Relaxed structures: NaNbO3/K0.5Na0.5TaO3 on NdGaO3(001)

Each layer is strained to the substrate's lattice, and an alloy is one ordered cell. In a superlattice, the layers' middles were held while the interfaces relaxed.

Bulk K0.5Na0.5TaO3, strained in its (001) plane, started from a⁻a⁻c⁺ tilts (K0.5Na0.5TaO3), relaxed in r2SCAN:
{"group": "Cmcm", "cell": {"a": 7.736, "b": 7.736, "c": 7.987}, "sites": [["K", "4c", 0, 0.0063, 0.75], ["Na", "4c", 0, 0.493, 0.25], ["O", "8e", 0.219, 0, 0], ["O", "8f", 0, 0.2862, 0.5216], ["O", "8g", 0.229, 0.2554, 0.25], ["Ta", "8d", 0.25, 0.25, 0]]}

Bulk K0.5Na0.5TaO3, strained in its (001) plane, started from a⁻a⁻c⁻ tilts (K0.5Na0.5TaO3), relaxed in r2SCAN:
{"group": "P4_2/mcm", "cell": {"a": 5.47, "c": 8.01}, "sites": [["K", "2d", 0.5, 0.5, 0.25], ["Na", "2b", 0, 0, 0.25], ["O", "4e", 0, 0.5, 0.25], ["O", "4i", 0.284, 0.284, 0], ["O", "4j", 0.2104, 0.2104, 0.5], ["Ta", "4f", 0, 0.5, 0]]}

A superlattice of the two layers (5 K, 19 Na, 13 Nb, 72 O and 11 Ta atoms), relaxed in r2SCAN:
120
Lattice="5.47 0 0 0 5.47 0 0 0.0004 47.3507" pbc="T T T"
Ta 0.005 0.015 0.011
O 3.872 1.11 0.029
Nb 2.783 2.76 0.017
O 4.389 3.81 0.222
O 0.071 0.038 2.013
Na 0.057 2.705 2.049
O 2.604 2.716 2.016
K 2.736 5.458 2.009
O 4.305 1.574 3.975
Ta 2.729 2.728 4.012
O 1.141 3.882 4.047
O 3.919 4.276 3.975
Ta 0.004 5.465 4.011
O 1.55 1.175 4.053
O 5.45 0.008 6.012
O 2.754 2.736 6.012
Na 5.461 2.724 6.015
K 2.738 5.461 6.012
Ta 0 0 8.01
O 3.916 1.182 8.011
O 1.151 1.585 8.01
Ta 2.735 2.735 8.01
O 4.319 3.886 8.011
O 1.554 4.289 8.01
O 0 0 10.013
K 2.735 0 10.013
Na 0 2.735 10.013
O 2.735 2.735 10.013
Ta 0 0 12.016
O 1.554 1.182 12.016
O 4.319 1.585 12.015
Ta 2.735 2.735 12.016
O 1.151 3.886 12.016
O 3.916 4.289 12.015
O 0 0 14.018
K 2.735 0 14.018
Na 0 2.735 14.018
O 2.735 2.735 14.018
Ta 0.004 0 16.022
O 3.919 1.188 16.049
O 1.143 1.584 16.003
Ta 2.728 2.736 16.022
O 4.307 3.889 16.044
O 1.553 4.29 15.992
K 2.741 0.008 18.028
O 2.632 2.739 18.026
Na 0.03 2.772 17.998
O 0.06 5.418 18.025
O 4.375 1.623 19.854
Ta 0.003 0.007 20.03
Ta 2.753 2.731 20.027
O 3.88 4.325 20.019
O 1.141 3.858 20.13
O 1.617 1.119 20.176
O 5.246 0.064 21.995
O 2.969 2.687 21.996
Na 5.422 2.694 21.952
Na 2.813 5.448 21.975
O 1.663 4.426 23.739
O 1.071 1.702 23.791
Nb 2.706 2.639 23.965
Nb 0.05 5.383 23.961
O 4.368 3.889 24.138
O 3.84 1.148 24.187
O 0.332 0.077 25.915
Na 0.009 2.619 25.881
O 2.422 2.854 25.918
Na 2.734 5.344 25.886
O 3.836 1.094 27.606
O 4.386 3.825 27.622
Nb 5.441 0.112 27.873
Nb 2.769 2.851 27.874
O 1.125 1.601 28.123
O 1.624 4.338 28.141
Na 2.709 0.192 29.816
O 3.106 2.64 29.82
Na 0.03 2.924 29.81
O 5.104 5.384 29.818
O 1.133 1.599 31.497
O 1.602 4.334 31.497
Nb 0 0 31.768
Nb 2.735 2.735 31.768
O 3.868 1.136 32.039
O 4.337 3.871 32.039
O 0.371 0.083 33.716
Na 5.457 2.593 33.716
O 2.364 2.818 33.716
Na 2.748 5.328 33.716
O 3.868 1.136 35.393
O 4.337 3.871 35.393
Nb 0 0 35.664
Nb 2.735 2.735 35.664
O 1.133 1.599 35.934
O 1.602 4.334 35.934
Na 2.722 0.143 37.611
O 3.106 2.653 37.611
Na 0.013 2.878 37.611
O 5.099 5.388 37.611
O 1.124 1.587 39.277
O 1.607 4.319 39.299
Nb 5.45 0.097 39.551
Nb 2.766 2.826 39.555
O 3.836 1.089 39.813
O 4.364 3.829 39.83
O 0.349 0.114 41.502
Na 0.001 2.581 41.528
O 2.386 2.79 41.503
Na 2.743 5.33 41.536
O 4.368 3.871 43.19
O 3.86 1.139 43.255
Nb 0.034 5.359 43.442
Nb 2.697 2.635 43.452
O 1.67 4.406 43.635
O 1.097 1.658 43.715
Na 2.783 0.036 45.415
O 3.016 2.756 45.404
O 5.221 5.343 45.408
Na 5.445 2.786 45.467
O 1.153 1.57 47.237
O 1.608 4.309 47.202
